Relaxed point defects in CN2B2 (R3m)

Each is one defect in a periodic cell, named by the atoms that it adds and removes. Nearby atoms may have rearranged, and its site needn't be the most stable one. Unless it was free, the lattice is the bulk crystal's, which may come from another functional.

One interstitial H atom (B12C6HN12, net moment 1 μB), relaxed in r2SCAN with the lattice free:
31
Lattice="0 1.4708 -10.7414 0 -5.8833 10.7414 -3.8212 -13.9728 21.4827" pbc="T T T"
B -1.249 -3.669 -2.66
H -1.249 -3.668 -1.36
C -1.249 -3.669 -0.224
B -1.249 -5.138 2.158
N -1.249 -5.137 3.704
N -1.249 -8.084 5.789
B -2.539 -8.807 6.325
B -1.249 -6.629 6.325
N -2.55 -8.801 7.889
N -1.249 -6.641 7.889
C -3.791 -12.496 10.815
C -2.528 -10.29 10.815
C -1.249 -8.075 10.816
N -2.54 -10.297 12.375
N -1.249 -8.061 12.375
N -2.52 -13.23 14.449
B -3.798 -13.963 14.982
B -2.521 -11.757 14.982
B -1.249 -9.554 14.985
N -3.799 -13.963 16.529
N -2.52 -11.756 16.529
B -3.796 -15.435 19.236
B -2.523 -13.229 19.236
C -3.796 -15.435 21.002
C -2.523 -13.229 21.003
N -3.779 -18.387 23.116
B -3.798 -16.907 23.642
B -2.521 -14.7 23.642
N -3.799 -16.907 25.19
B -3.78 -18.367 27.808
N -3.77 -18.361 29.372
